Relaxed point defects in Ba3Na6Zr26N39 (R3)

Each is one defect in a periodic cell, named by the atoms that it adds and removes. Nearby atoms may have rearranged, and its site needn't be the most stable one. Unless it was free, the lattice is the bulk crystal's, which may come from another functional.

One interstitial H atom (Ba3HN39Na6Zr26), relaxed in r2SCAN with the lattice free:
75
Lattice="-5.0647 3.7087 8.5363 -6.7195 -3.6836 -9.6357 0.8491 -6.5548 8.7676" pbc="T T T"
N -6.134 -3.476 -7.606
N -6.821 -5.412 -5.334
N -7.708 -2.249 -5.313
N -4.532 -3.018 -5.026
Zr -5.552 -6.775 -3.79
Zr -6.483 -3.578 -3.849
Zr -4.218 -1.256 -3.456
N -8.361 -4.178 -2.99
N -9.307 -1.023 -3.002
N -5.227 -4.932 -2.82
N -6.125 -1.801 -2.803
N -2.932 -2.595 -2.442
Na -5.998 -8.66 -0.922
Ba -6.931 -5.186 -0.833
Ba -6.256 -0.416 -0.585
Na -2.658 -0.667 -0.289
N -10.284 -2.946 0.947
N -6.197 -6.875 1.248
N -7.091 -3.756 1.381
N -7.976 -0.586 1.372
N -4.861 -1.366 1.588
N -3.918 -4.524 1.653
N -1.707 -2.185 1.76
Zr -9.908 -1.122 1.947
Zr -8.108 -7.45 1.964
Zr -9.01 -4.276 2.034
Zr -4.97 -8.251 2.239
Zr -5.797 -5.087 2.408
Zr -6.75 -1.978 2.422
Zr -7.628 1.195 2.368
Zr -3.605 -2.679 2.643
Zr -4.481 0.451 2.59
Zr -2.654 -5.825 2.692
Zr -1.313 -0.369 2.782
N -7.787 -5.664 3.564
N -8.696 -2.502 3.562
N -4.572 -6.437 3.812
N -5.503 -3.279 3.896
N -6.418 -0.102 3.854
N -3.261 -0.928 4.116
N -2.331 -4.097 4.153
Zr -9.72 -6.218 4.784
Zr -6.604 -7.012 4.994
Zr -8.405 -0.704 5.02
Zr -7.495 -3.872 5.18
Zr -4.286 -4.642 5.427
Zr -5.194 -1.498 5.4
Zr -6.096 1.678 5.379
Zr -2.023 -2.295 5.634
Zr -1.107 -5.432 5.694
Zr -2.941 0.849 5.66
N -9.408 -4.407 5.804
N -6.175 -5.223 6.143
N -7.102 -2.023 6.134
N -3.028 -6.02 6.478
N -3.927 -2.836 6.488
N -4.848 0.318 6.479
N -0.742 -3.609 6.731
Na -5.99 -3.497 8.238
Ba -7.293 -0.324 8.233
Na -2.782 -4.178 8.509
Na -3.688 -0.937 8.526
Na -4.212 2.232 8.488
H -8.293 -3.991 9.011
N -8.04 -3.95 10.001
N -4.917 -4.786 10.249
N -5.842 -1.606 10.287
N -1.744 -5.563 10.516
N -2.627 -2.387 10.526
Zr -4.549 -2.946 11.316
Zr -5.443 0.219 11.376
N -6.488 -3.514 12.611
N -3.332 -4.324 12.855
N -4.248 -1.172 12.879
N -4.907 -3.078 15.252
